Relaxed surfaces of ThPt3 (P63/mmc)

Miller indices refer to the conventional cell with roughly a = 5.9 Å, c = 9.9 Å. A slab's termination, or an adsorbate's site, needn't be the most stable one. Unless it was free, the lattice is the bulk crystal's, which may come from another functional.

A (10-11) slab (36 Pt and 12 Th atoms), relaxed in r2SCAN with the first 16 atoms held:
48
Lattice="5.9331 0 0 2.9665 11.1212 0 0 0 27.8127" pbc="T T F"
Th 2.967 2.604 12.449
Pt 5.933 2.647 12.367
Pt 1.483 5.186 12.828
Pt 4.45 5.186 12.828
Th 2.967 10.747 12.828
Pt 5.933 10.747 12.828
Th 5.933 7.769 13.208
Pt 2.967 7.726 13.29
Pt 1.563 1.396 14.768
Pt 4.37 1.396 14.768
Pt 2.967 3.999 15.107
Th 5.933 3.999 15.107
Pt 4.45 9.56 15.107
Pt 7.416 9.56 15.107
Pt 4.37 6.603 15.446
Pt 7.496 6.603 15.446
Th 5.933 5.023 7.91
Pt 2.967 5.11 8.101
Th 2.967 1.974 8.219
Pt 5.933 2.033 8.35
Pt 4.456 7.571 8.323
Pt 7.41 7.571 8.323
Th 2.967 10.161 8.514
Pt 5.933 10.097 8.83
Pt 1.415 3.752 10.169
Pt 4.518 3.752 10.169
Pt 1.488 0.8 10.496
Pt 4.445 0.8 10.496
Pt 5.933 6.34 10.564
Th 2.967 6.444 10.575
Pt 4.495 9.017 10.926
Pt 7.371 9.017 10.926
Pt 2.967 0.288 16.896
Th 5.933 0.19 17.073
Pt 1.504 2.763 17.335
Pt 4.429 2.763 17.335
Pt 2.967 8.377 17.343
Th 5.933 8.371 17.462
Pt 5.933 5.329 17.776
Th 2.967 5.408 17.869
Pt 4.357 10.149 19.329
Pt 7.509 10.149 19.329
Pt 4.444 7.188 19.544
Pt 7.422 7.188 19.544
Pt 5.933 1.538 19.598
Th 2.967 1.525 19.712
Pt 1.402 4.024 19.818
Pt 4.531 4.024 19.818

A (10-10) slab (36 Pt and 12 Th atoms), relaxed in r2SCAN with the first 20 atoms held:
48
Lattice="5.9331 0 0 0 9.8631 0 0 0 30.2243" pbc="T T F"
Pt 1.403 7.397 12.138
Pt 4.53 7.397 12.138
Th 0 2.466 12.948
Pt 2.967 2.466 13.04
Pt 1.483 0 13.805
Pt 4.45 0 13.805
Pt 1.483 4.932 13.805
Pt 4.45 4.932 13.805
Pt 0 7.397 14.569
Th 2.967 7.397 14.661
Pt 1.563 2.466 15.471
Pt 4.37 2.466 15.471
Th 0 0 16.374
Pt 2.967 0 16.374
Th 0 4.932 16.374
Pt 2.967 4.932 16.374
Pt 1.563 7.397 17.276
Pt 4.37 7.397 17.276
Th 2.967 2.466 18.086
Pt 0 2.466 18.179
Th 2.967 2.466 7.904
Pt 0 2.466 8.239
Pt 1.497 0.02 8.668
Pt 4.436 0.02 8.668
Pt 1.497 4.911 8.668
Pt 4.436 4.911 8.668
Pt 2.967 7.397 8.875
Th 0 7.397 9.291
Pt 1.508 2.466 10.477
Pt 4.425 2.466 10.477
Th 2.967 5.051 11.13
Th 2.967 9.743 11.13
Pt 0 5.009 11.233
Pt 0 9.786 11.233
Pt 1.513 0.02 18.936
Pt 4.42 0.02 18.936
Pt 1.513 4.912 18.936
Pt 4.42 4.912 18.936
Pt 2.967 7.397 19.686
Th 0 7.397 19.809
Pt 1.399 2.466 20.625
Pt 4.534 2.466 20.625
Pt 0 0.048 21.429
Pt 0 4.884 21.429
Th 2.967 0.02 21.554
Th 2.967 4.912 21.554
Pt 1.423 7.397 22.222
Pt 4.51 7.397 22.222

A (0001) slab (24 Pt and 8 Th atoms), relaxed in r2SCAN with the first 16 atoms held:
32
Lattice="5.9331 0 0 -2.9665 5.1382 0 0 0 32.8804" pbc="T T F"
Pt 1.563 0.902 12.742
Pt 4.37 0.902 12.742
Pt 2.967 3.333 12.742
Th 0 3.425 12.742
Th 0 0 15.207
Pt 2.967 0 15.207
Pt -1.483 2.569 15.207
Pt 1.483 2.569 15.207
Th 2.967 1.713 17.673
Pt 0 1.805 17.673
Pt -1.403 4.236 17.673
Pt 1.403 4.236 17.673
Th 0 0 20.139
Pt 2.967 0 20.139
Pt -1.483 2.569 20.139
Pt 1.483 2.569 20.139
Th 2.967 1.713 7.75
Pt 0 1.684 7.929
Pt -1.508 4.296 7.929
Pt 1.508 4.296 7.929
Th 0 0 10.29
Pt 2.967 0.017 10.27
Pt 1.498 2.561 10.27
Pt 4.435 2.561 10.27
Pt 1.537 0.887 22.586
Pt 4.396 0.887 22.586
Pt 2.967 3.363 22.586
Th 0 3.425 22.653
Pt -1.453 2.586 24.999
Pt 1.453 2.586 24.999
Pt 0 5.104 24.999
Th 0 0 25.079

A (11-22) slab (60 Pt and 20 Th atoms), relaxed in r2SCAN with the first 32 atoms held:
80
Lattice="10.2764 0 0 0 11.5101 0 0 0 27.1277" pbc="T T F"
Pt 2.569 0.403 11.692
Pt 7.707 0.403 11.692
Pt 1.805 3.281 11.692
Th 6.851 3.281 11.692
Pt 2.569 6.158 11.692
Pt 7.707 6.158 11.692
Pt 3.333 9.036 11.692
Th 8.564 9.036 11.692
Pt 4.236 2.557 12.894
Pt 0.902 8.312 12.894
Pt 9.374 2.475 13.031
Th 0 5.393 12.963
Pt 5.138 5.393 12.963
Pt 6.041 8.23 13.031
Pt 0 11.149 12.963
Th 5.138 11.149 12.963
Th 1.713 1.751 14.234
Pt 6.943 1.751 14.234
Pt 2.569 4.629 14.234
Pt 7.707 4.629 14.234
Th 3.425 7.506 14.234
Pt 8.471 7.506 14.234
Pt 2.569 10.384 14.234
Pt 7.707 10.384 14.234
Pt 9.374 1.028 15.436
Pt 6.041 6.783 15.436
Pt 0 3.864 15.505
Th 5.138 3.864 15.505
Th 0 9.619 15.505
Pt 5.138 9.619 15.505
Pt 4.236 0.946 15.573
Pt 0.902 6.701 15.573
Th 5.189 2.772 7.97
Th 10.225 8.527 7.97
Pt 0.049 2.698 8.088
Pt 4.36 5.717 8.119
Pt 5.089 8.453 8.088
Pt 0.778 11.472 8.119
Pt 9.328 5.713 8.238
Pt 6.087 11.468 8.238
Pt 2.652 1.971 9.007
Th 1.681 4.827 8.966
Pt 2.487 7.726 9.007
Th 3.457 10.582 8.966
Pt 7.703 2.03 9.145
Pt 6.895 4.793 9.135
Pt 7.711 7.785 9.145
Pt 8.52 10.548 9.135
Pt 5.058 1.208 10.445
Pt 9.351 4.093 10.419
Pt 0.08 6.963 10.445
Pt 6.064 9.848 10.419
Th 0.004 1.212 10.47
Pt 4.17 3.985 10.478
Th 5.134 6.967 10.47
Pt 0.969 9.74 10.478
Pt 2.529 3.141 16.737
Pt 7.721 3.064 16.703
Pt 7.693 8.819 16.703
Pt 2.609 8.896 16.737
Pt 1.727 0.208 16.77
Th 6.855 0.19 16.793
Th 8.559 5.945 16.793
Pt 3.411 5.963 16.77
Pt 5.164 2.381 18.018
Pt 0.952 5.189 17.982
Pt 10.251 8.136 18.018
Pt 4.186 10.944 17.982
Th 0.003 2.333 18.228
Pt 5.863 5.157 18.218
Th 5.136 8.088 18.228
Pt 9.552 10.912 18.218
Pt 7.66 1.535 19.093
Pt 2.709 1.584 19.053
Pt 8.339 4.414 19.09
Pt 2.429 7.34 19.053
Pt 7.755 7.29 19.093
Pt 7.076 10.169 19.09
Th 3.39 4.391 19.277
Th 1.748 10.146 19.277

A (20-21) slab (60 Pt and 20 Th atoms), relaxed in r2SCAN with the first 24 atoms held:
80
Lattice="5.9331 0 0 2.9665 20.3844 0 0 0 28.0507" pbc="T T F"
Pt 4.37 16.476 11.791
Pt 7.496 16.476 11.791
Th 2.967 3.477 12.782
Pt 5.933 3.477 12.782
Pt 4.45 13.669 12.782
Pt 7.416 13.669 12.782
Th 5.933 0.659 13.818
Pt 4.53 10.863 13.774
Pt 7.336 10.863 13.774
Pt 2.967 0.636 13.907
Th 2.967 8.249 14.025
Pt 5.933 8.249 14.025
Pt 4.45 18.442 14.025
Pt 7.416 18.442 14.025
Pt 2.967 15.863 14.143
Th 5.933 15.84 14.233
Pt 1.403 5.636 14.277
Pt 4.53 5.636 14.277
Pt 1.483 2.83 15.268
Pt 4.45 2.83 15.268
Th 2.967 13.022 15.268
Pt 5.933 13.022 15.268
Pt 1.563 0.023 16.26
Pt 4.37 0.023 16.26
Th 5.933 4.817 7.919
Pt 2.967 4.83 8.083
Th 2.967 1.979 8.712
Pt 5.933 1.985 9.021
Th 5.933 9.566 9.01
Pt 4.364 12.1 8.966
Pt 7.502 12.1 8.966
Pt 2.967 9.483 9.112
Pt 4.448 19.784 9.102
Pt 7.418 19.784 9.102
Pt 1.547 6.967 9.3
Pt 4.386 6.967 9.3
Th 2.967 17.219 9.255
Pt 5.933 17.361 9.409
Th 5.933 14.323 10.203
Pt 2.967 14.447 10.234
Pt 1.462 4.084 10.318
Pt 4.471 4.084 10.318
Pt 1.433 1.355 11.313
Pt 4.5 1.355 11.313
Th 2.967 11.487 11.321
Pt 5.933 11.471 11.449
Pt 1.455 8.888 11.546
Pt 4.478 8.888 11.546
Pt 2.967 19.077 11.559
Th 5.933 19.165 11.557
Pt 2.967 6.302 11.69
Th 5.933 6.313 11.713
Pt 2.967 10.227 16.313
Th 5.933 10.203 16.365
Pt 1.465 7.549 16.467
Pt 4.468 7.549 16.467
Pt 5.933 17.854 16.51
Pt 5.933 5.007 16.613
Pt 4.447 15.233 16.651
Pt 7.419 15.233 16.651
Th 2.967 17.905 16.683
Th 2.967 4.959 16.766
Pt 2.967 2.089 17.749
Th 5.933 2.087 17.801
Pt 4.439 12.323 17.846
Pt 7.427 12.323 17.846
Pt 1.567 9.408 18.583
Pt 4.366 9.408 18.583
Pt 5.933 14.521 18.792
Pt 2.967 6.905 18.907
Th 5.933 6.898 19.032
Pt 4.44 17.018 18.999
Pt 7.426 17.018 18.999
Th 5.933 19.64 18.981
Th 2.967 14.448 19.119
Pt 1.555 4.358 19.164
Pt 4.378 4.358 19.164
Pt 2.967 19.383 19.465
Pt 1.46 1.385 20.056
Pt 4.473 1.385 20.056

A (30-31) slab (84 Pt and 28 Th atoms), relaxed in r2SCAN with the first 47 atoms held:
112
Lattice="5.9331 0 0 2.9665 30.0321 0 0 0 27.8996" pbc="T T F"
Pt 2.967 1.242 11.698
Pt 1.403 6.255 11.652
Pt 4.53 6.255 11.652
Th 2.967 13.697 12.029
Pt 5.933 13.697 12.029
Pt 4.45 28.713 12.029
Pt 7.416 28.713 12.029
Pt 4.53 21.14 12.405
Pt 7.336 21.14 12.405
Pt 2.967 26.153 12.36
Th 5.933 26.138 12.451
Pt 1.483 3.54 12.872
Pt 4.45 3.54 12.872
Th 2.967 18.556 12.872
Pt 5.933 18.556 12.872
Th 5.933 10.975 13.294
Pt 4.53 15.972 13.34
Pt 7.336 15.972 13.34
Pt 2.967 10.959 13.385
Pt 1.483 8.399 13.716
Pt 4.45 8.399 13.716
Th 2.967 23.415 13.716
Pt 5.933 23.415 13.716
Pt 5.933 5.839 14.047
Pt 1.563 0.826 14.093
Pt 4.37 0.826 14.093
Th 2.967 5.823 14.138
Pt 1.483 13.258 14.56
Pt 4.45 13.258 14.56
Th 2.967 28.274 14.56
Pt 5.933 28.274 14.56
Th 5.933 20.693 14.982
Pt 4.53 25.69 15.027
Pt 7.336 25.69 15.027
Pt 2.967 20.677 15.073
Pt 2.967 3.101 15.404
Th 5.933 3.101 15.404
Pt 4.45 18.117 15.404
Pt 7.416 18.117 15.404
Pt 5.933 15.557 15.735
Pt 1.563 10.543 15.78
Pt 4.37 10.543 15.78
Th 2.967 15.541 15.826
Pt 2.967 7.959 16.247
Th 5.933 7.959 16.247
Pt 4.45 22.976 16.247
Pt 7.416 22.976 16.247
Pt 1.5 4.543 7.985
Pt 4.433 4.543 7.985
Th 2.967 11.889 8.324
Pt 2.967 6.964 8.385
Pt 1.495 9.372 8.633
Pt 4.438 9.372 8.633
Pt 5.933 11.857 8.666
Th 5.933 24.402 8.782
Th 5.933 6.758 8.882
Pt 2.967 24.434 8.983
Pt 1.405 1.7 9.105
Pt 4.528 1.7 9.105
Th 5.933 29.237 9.438
Pt 2.967 29.171 9.532
Pt 1.517 14.128 9.565
Pt 4.416 14.128 9.565
Th 2.967 21.562 9.808
Pt 4.395 26.662 9.956
Pt 7.472 26.662 9.956
Pt 5.933 21.628 10.076
Th 2.967 4.065 10.296
Pt 5.933 4.056 10.355
Pt 2.967 16.52 10.357
Pt 4.418 19.027 10.389
Pt 7.448 19.027 10.389
Th 5.933 16.484 10.599
Pt 1.5 11.343 10.848
Pt 4.433 11.343 10.848
Th 2.967 8.699 11.028
Pt 5.933 8.769 11.183
Pt 4.475 23.804 11.219
Pt 7.392 23.804 11.219
Th 5.933 1.261 11.552
Pt 1.499 5.353 16.627
Pt 4.434 5.353 16.627
Th 2.967 0.401 16.723
Pt 5.933 0.414 16.677
Pt 4.471 27.789 17.043
Pt 7.395 27.789 17.043
Pt 2.967 12.697 17.176
Th 5.933 12.837 17.196
Pt 5.933 25.238 17.403
Pt 4.366 20.264 17.484
Pt 7.5 20.264 17.484
Th 2.967 25.225 17.516
Pt 2.967 17.756 17.867
Pt 1.473 2.646 18.041
Pt 4.46 2.646 18.041
Th 5.933 17.701 17.978
Pt 1.574 15.166 18.238
Pt 4.359 15.166 18.238
Pt 5.933 9.89 18.267
Th 2.967 10.02 18.373
Pt 1.47 7.461 18.718
Pt 4.463 7.461 18.718
Pt 2.967 22.483 18.71
Th 5.933 22.493 18.821
Pt 2.967 4.941 18.852
Pt 4.372 29.829 19.003
Pt 7.494 29.829 19.003
Th 5.933 4.87 19.144
Pt 2.967 27.366 19.517
Th 5.933 27.387 19.632
Pt 4.398 24.812 19.901
Pt 7.469 24.812 19.901

A (30-32) slab (84 Pt and 28 Th atoms), relaxed in r2SCAN with the first 40 atoms held:
112
Lattice="5.9331 0 0 0 31.323 0 0 0 26.9891" pbc="T T F"
Pt 2.967 5.894 11.768
Th 0 5.864 11.855
Pt 1.483 8.474 11.855
Pt 4.45 8.474 11.855
Pt 0 11.054 11.942
Th 2.967 11.085 11.855
Pt 1.483 24.136 11.855
Pt 4.45 24.136 11.855
Pt 1.563 21.26 12.62
Pt 4.37 21.26 12.62
Pt 0 2.973 12.664
Th 2.967 2.973 12.664
Pt 1.563 16.009 12.707
Pt 4.37 16.009 12.707
Th 0 18.634 12.664
Pt 2.967 18.634 12.664
Pt 0 26.214 13.386
Th 0 0.082 13.473
Pt 1.483 13.133 13.473
Pt 4.45 13.133 13.473
Th 2.967 26.184 13.473
Pt 1.483 28.794 13.473
Pt 4.45 28.794 13.473
Pt 2.967 0.051 13.56
Pt 1.403 10.257 14.238
Pt 4.53 10.257 14.238
Pt 1.403 5.006 14.325
Pt 4.53 5.006 14.325
Pt 0 7.631 14.282
Th 2.967 7.631 14.282
Th 0 23.293 14.282
Pt 2.967 23.293 14.282
Pt 2.967 15.212 15.004
Pt 1.483 2.13 15.091
Pt 4.45 2.13 15.091
Th 0 15.181 15.091
Pt 1.483 17.791 15.091
Pt 4.45 17.791 15.091
Th 2.967 20.402 15.091
Pt 0 20.371 15.178
Th 0 4.729 7.942
Pt 2.967 4.713 8.116
Th 2.967 1.796 8.498
Th 0 27.921 8.623
Pt 1.476 30.493 8.666
Pt 4.457 30.493 8.666
Pt 0 1.765 8.797
Pt 2.967 28.028 8.799
Pt 1.477 14.94 8.851
Pt 4.456 14.94 8.851
Th 0 9.396 9.391
Th 2.967 24.965 9.409
Pt 1.538 6.758 9.476
Pt 4.395 6.758 9.476
Pt 2.967 9.313 9.48
Pt 1.562 11.903 9.494
Pt 4.371 11.903 9.494
Pt 0 25.039 9.523
Pt 0 17.239 9.742
Th 2.967 16.982 10.113
Th 0 22.116 10.107
Pt 1.46 3.761 10.257
Pt 4.473 3.761 10.257
Pt 1.447 19.584 10.264
Pt 4.486 19.584 10.264
Pt 2.967 22.137 10.441
Pt 1.433 0.961 11.036
Pt 4.5 0.961 11.036
Th 0 14.061 11.041
Pt 2.967 14.045 11.087
Pt 1.412 27.006 11.06
Pt 4.521 27.006 11.06
Pt 0 29.613 11.069
Th 2.967 29.71 11.052
Pt 1.504 25.326 15.836
Pt 4.429 25.326 15.836
Pt 0 12.328 15.852
Th 0 27.932 15.882
Pt 2.967 28.036 15.879
Pt 1.572 30.641 15.926
Pt 4.361 30.641 15.926
Th 2.967 12.333 15.973
Pt 0 4.195 16.599
Th 2.967 4.169 16.717
Pt 1.456 6.75 16.657
Pt 4.477 6.75 16.657
Pt 2.967 9.383 16.666
Th 0 9.468 16.762
Pt 1.479 22.39 16.809
Pt 4.454 22.39 16.809
Pt 1.44 19.451 17.344
Pt 4.493 19.451 17.344
Pt 0 16.928 17.43
Pt 1.379 14.39 17.534
Pt 4.554 14.39 17.534
Th 2.967 16.922 17.587
Pt 2.967 1.176 17.652
Th 0 1.3 17.652
Pt 2.967 24.522 17.955
Pt 1.461 11.468 18.206
Pt 4.472 11.468 18.206
Th 0 24.406 18.232
Pt 1.475 27.055 18.225
Pt 4.458 27.055 18.225
Pt 0 29.513 18.192
Th 2.967 29.638 18.362
Pt 1.575 8.46 18.902
Pt 4.358 8.46 18.902
Pt 1.559 3.415 19.034
Pt 4.374 3.415 19.034
Pt 2.967 5.964 19.038
Th 0 5.982 19.16

A (30-31) slab (84 Pt and 28 Th atoms), relaxed in r2SCAN with the first 44 atoms held:
112
Lattice="5.9331 0 0 2.9665 30.0321 0 0 0 28.2761" pbc="T T F"
Pt 1.483 14.137 12.029
Pt 4.45 14.137 12.029
Pt 2.967 29.153 12.029
Th 5.933 29.153 12.029
Th 2.967 21.572 12.451
Pt 5.933 21.556 12.541
Pt 4.37 26.569 12.496
Pt 7.496 26.569 12.496
Th 2.967 3.98 12.872
Pt 5.933 3.98 12.872
Pt 4.45 18.996 12.872
Pt 7.416 18.996 12.872
Pt 1.403 11.422 13.249
Pt 4.53 11.422 13.249
Pt 2.967 16.436 13.203
Th 5.933 16.42 13.294
Th 2.967 8.839 13.716
Pt 5.933 8.839 13.716
Pt 4.45 23.855 13.716
Pt 7.416 23.855 13.716
Th 5.933 1.257 14.138
Pt 2.967 1.242 14.229
Pt 1.403 6.255 14.183
Pt 4.53 6.255 14.183
Th 2.967 13.697 14.56
Pt 5.933 13.697 14.56
Pt 4.45 28.713 14.56
Pt 7.416 28.713 14.56
Pt 4.53 21.14 14.936
Pt 7.336 21.14 14.936
Pt 2.967 26.153 14.891
Th 5.933 26.138 14.982
Pt 1.483 3.54 15.404
Pt 4.45 3.54 15.404
Th 2.967 18.556 15.404
Pt 5.933 18.556 15.404
Th 5.933 10.975 15.826
Pt 2.967 10.959 15.916
Pt 4.53 15.972 15.871
Pt 7.336 15.972 15.871
Pt 1.483 8.399 16.247
Pt 4.45 8.399 16.247
Th 2.967 23.415 16.247
Pt 5.933 23.415 16.247
Th 5.933 4.928 7.926
Pt 2.967 4.96 8.103
Pt 1.546 12.315 8.368
Pt 4.387 12.315 8.368
Th 5.933 9.768 8.616
Pt 2.967 9.689 8.719
Th 2.967 2.143 8.956
Pt 1.542 7.196 9.107
Pt 4.391 7.196 9.107
Pt 5.933 2.174 9.26
Th 5.933 14.616 9.468
Pt 4.452 29.631 9.537
Pt 7.414 29.631 9.537
Pt 2.967 14.616 9.571
Th 2.967 27.09 9.896
Pt 4.36 21.942 10.038
Pt 7.506 21.942 10.038
Pt 5.933 27.222 10.007
Th 5.933 19.407 10.301
Pt 1.46 4.372 10.373
Pt 4.473 4.372 10.373
Pt 2.967 19.359 10.41
Th 2.967 11.856 10.754
Pt 4.365 16.846 10.798
Pt 7.501 16.846 10.798
Pt 5.933 11.85 10.875
Th 5.933 24.273 11.081
Pt 2.967 24.415 11.103
Pt 1.455 9.271 11.191
Pt 4.478 9.271 11.191
Pt 2.967 6.706 11.542
Pt 1.443 1.722 11.59
Pt 4.49 1.722 11.59
Th 5.933 6.72 11.569
Pt 1.608 0.833 16.588
Pt 4.326 0.833 16.588
Pt 5.933 5.855 16.567
Th 2.967 5.814 16.716
Pt 5.933 28.342 17.093
Pt 1.49 13.221 17.19
Pt 4.443 13.221 17.19
Th 2.967 28.44 17.253
Pt 4.429 25.784 17.426
Pt 7.438 25.784 17.426
Th 5.933 20.621 17.673
Pt 2.967 3.033 17.927
Pt 4.41 18.074 17.874
Pt 7.457 18.074 17.874
Pt 2.967 20.589 17.909
Th 5.933 3.006 17.975
Pt 5.933 15.492 18.095
Pt 1.533 10.402 18.2
Pt 4.4 10.402 18.2
Th 2.967 15.465 18.317
Pt 2.967 7.923 18.715
Pt 4.417 22.983 18.708
Pt 7.449 22.983 18.708
Th 5.933 7.935 18.837
Pt 1.552 5.395 19.149
Pt 4.381 5.395 19.149
Th 2.967 0.325 19.391
Pt 5.933 25.25 19.601
Pt 4.439 27.743 19.642
Pt 7.427 27.743 19.642
Pt 5.933 0.113 19.908
Th 2.967 25.221 19.948
Pt 1.463 2.536 20.289
Pt 4.47 2.536 20.289

A (20-21) slab (60 Pt and 20 Th atoms), relaxed in r2SCAN with the first 32 atoms held:
80
Lattice="5.9331 0 0 2.9665 20.3844 0 0 0 27.0594" pbc="T T F"
Th 5.933 0.659 11.332
Pt 4.53 10.863 11.287
Pt 7.336 10.863 11.287
Pt 2.967 0.636 11.421
Th 2.967 8.249 11.539
Pt 5.933 8.249 11.539
Pt 4.45 18.442 11.539
Pt 7.416 18.442 11.539
Th 5.933 15.84 11.746
Pt 2.967 15.863 11.657
Pt 1.403 5.636 11.791
Pt 4.53 5.636 11.791
Pt 1.483 2.83 12.782
Pt 4.45 2.83 12.782
Th 2.967 13.022 12.782
Pt 5.933 13.022 12.782
Pt 1.563 0.023 13.774
Pt 4.37 0.023 13.774
Th 5.933 10.204 13.818
Pt 2.967 10.181 13.907
Pt 1.483 7.602 14.025
Pt 4.45 7.602 14.025
Th 2.967 17.794 14.025
Pt 5.933 17.794 14.025
Pt 5.933 5.023 14.143
Th 2.967 5 14.233
Pt 4.53 15.18 14.277
Pt 7.336 15.18 14.277
Pt 2.967 2.182 15.268
Th 5.933 2.182 15.268
Pt 4.45 12.374 15.268
Pt 7.416 12.374 15.268
Th 5.933 14.425 7.938
Pt 1.487 4.243 8.022
Pt 4.446 4.243 8.022
Pt 2.967 14.433 8.127
Th 2.967 11.535 8.715
Pt 2.967 6.597 8.753
Pt 1.399 1.296 8.906
Pt 4.534 1.296 8.906
Pt 5.933 11.563 9.013
Th 5.933 19.18 9.002
Th 5.933 6.396 9.099
Pt 1.515 8.987 9.092
Pt 4.418 8.987 9.092
Pt 2.967 19.115 9.106
Pt 4.394 16.568 9.306
Pt 7.472 16.568 9.306
Pt 5.933 3.546 10.334
Th 2.967 3.56 10.269
Pt 4.471 13.627 10.325
Pt 7.395 13.627 10.325
Pt 1.572 9.642 16.325
Pt 4.361 9.642 16.325
Pt 2.967 19.785 16.299
Th 5.933 19.778 16.355
Th 5.933 6.926 16.491
Pt 2.967 7.039 16.487
Pt 4.472 17.117 16.463
Pt 7.394 17.117 16.463
Pt 5.933 14.559 16.613
Pt 1.505 4.329 16.668
Pt 4.428 4.329 16.668
Th 2.967 14.534 16.728
Pt 1.481 1.522 17.87
Pt 4.452 1.522 17.87
Pt 2.967 11.633 17.897
Th 5.933 11.759 17.891
Pt 4.368 19.036 18.58
Pt 7.498 19.036 18.58
Pt 5.933 8.703 18.657
Th 2.967 8.84 18.831
Pt 2.967 3.748 18.86
Pt 1.476 6.268 18.913
Pt 4.457 6.268 18.913
Pt 2.967 16.544 18.884
Th 5.933 16.56 19.024
Th 5.933 3.643 19.139
Pt 4.371 13.992 19.098
Pt 7.495 13.992 19.098

A (30-32) slab (84 Pt and 28 Th atoms), relaxed in r2SCAN with the first 48 atoms held:
112
Lattice="5.9331 0 0 0 31.323 0 0 0 26.2673" pbc="T T F"
Pt 2.967 15.212 11.046
Pt 1.483 2.13 11.133
Pt 4.45 2.13 11.133
Th 0 15.181 11.133
Pt 1.483 17.791 11.133
Pt 4.45 17.791 11.133
Th 2.967 20.402 11.133
Pt 0 20.371 11.22
Pt 0 12.29 11.942
Th 2.967 12.29 11.942
Th 0 27.952 11.942
Pt 2.967 27.952 11.942
Pt 1.563 30.577 11.898
Pt 4.37 30.577 11.898
Pt 1.563 25.326 11.986
Pt 4.37 25.326 11.986
Pt 0 4.209 12.664
Th 2.967 4.178 12.751
Pt 1.483 6.789 12.751
Pt 4.45 6.789 12.751
Th 0 9.399 12.751
Pt 2.967 9.369 12.838
Pt 1.483 22.45 12.751
Pt 4.45 22.45 12.751
Pt 1.403 19.574 13.516
Pt 4.53 19.574 13.516
Th 0 1.287 13.56
Pt 2.967 1.287 13.56
Pt 1.403 14.323 13.603
Pt 4.53 14.323 13.603
Pt 0 16.949 13.56
Th 2.967 16.949 13.56
Pt 2.967 24.529 14.282
Pt 1.483 11.447 14.369
Pt 4.45 11.447 14.369
Th 0 24.498 14.369
Pt 1.483 27.109 14.369
Pt 4.45 27.109 14.369
Th 2.967 29.719 14.369
Pt 0 29.689 14.456
Pt 1.563 8.571 15.134
Pt 4.37 8.571 15.134
Pt 1.563 3.32 15.221
Pt 4.37 3.32 15.221
Th 0 5.946 15.178
Pt 2.967 5.946 15.178
Pt 0 21.607 15.178
Th 2.967 21.607 15.178
Th 0 5.905 7.904
Pt 1.491 8.494 7.989
Pt 4.442 8.494 7.989
Th 2.967 11.152 7.982
Pt 2.967 6.009 8.074
Pt 1.476 24.246 8.122
Pt 4.458 24.246 8.122
Pt 0 11.022 8.242
Th 2.967 2.948 8.672
Th 0 18.664 8.659
Pt 0 3.016 8.789
Pt 2.967 18.656 8.786
Pt 1.555 21.206 8.773
Pt 4.378 21.206 8.773
Pt 1.532 16.126 8.882
Pt 4.401 16.126 8.882
Pt 0 26.542 9.016
Th 0 0.103 9.378
Pt 1.488 13.171 9.419
Pt 4.445 13.171 9.419
Th 2.967 26.287 9.387
Pt 1.446 28.889 9.55
Pt 4.487 28.889 9.55
Pt 2.967 0.127 9.715
Pt 1.413 4.975 10.333
Pt 4.52 4.975 10.333
Pt 0 7.559 10.346
Th 2.967 7.671 10.344
Th 0 23.368 10.312
Pt 1.458 10.266 10.382
Pt 4.475 10.266 10.382
Pt 2.967 23.35 10.359
Pt 0 13.499 15.872
Pt 1.46 16.057 15.938
Pt 4.473 16.057 15.938
Pt 1.51 0.507 15.957
Pt 4.423 0.507 15.957
Th 2.967 13.479 15.99
Pt 2.967 18.669 15.98
Th 0 18.757 16.059
Pt 0 26.235 16.738
Pt 1.431 28.782 16.747
Pt 4.502 28.782 16.747
Pt 1.38 23.662 16.799
Pt 4.553 23.662 16.799
Pt 2.967 10.454 16.865
Th 0 10.581 16.899
Th 2.967 26.163 16.852
Pt 2.967 2.461 17.456
Pt 0 7.515 17.494
Pt 1.489 20.765 17.461
Pt 4.444 20.765 17.461
Pt 1.478 5.067 17.561
Pt 4.455 5.067 17.561
Th 2.967 7.629 17.629
Th 0 2.455 17.725
Pt 0 30.823 18.056
Pt 1.565 17.72 18.202
Pt 4.368 17.72 18.202
Pt 1.56 12.683 18.296
Pt 4.373 12.683 18.296
Pt 2.967 15.236 18.332
Th 2.967 30.82 18.266
Th 0 15.241 18.439
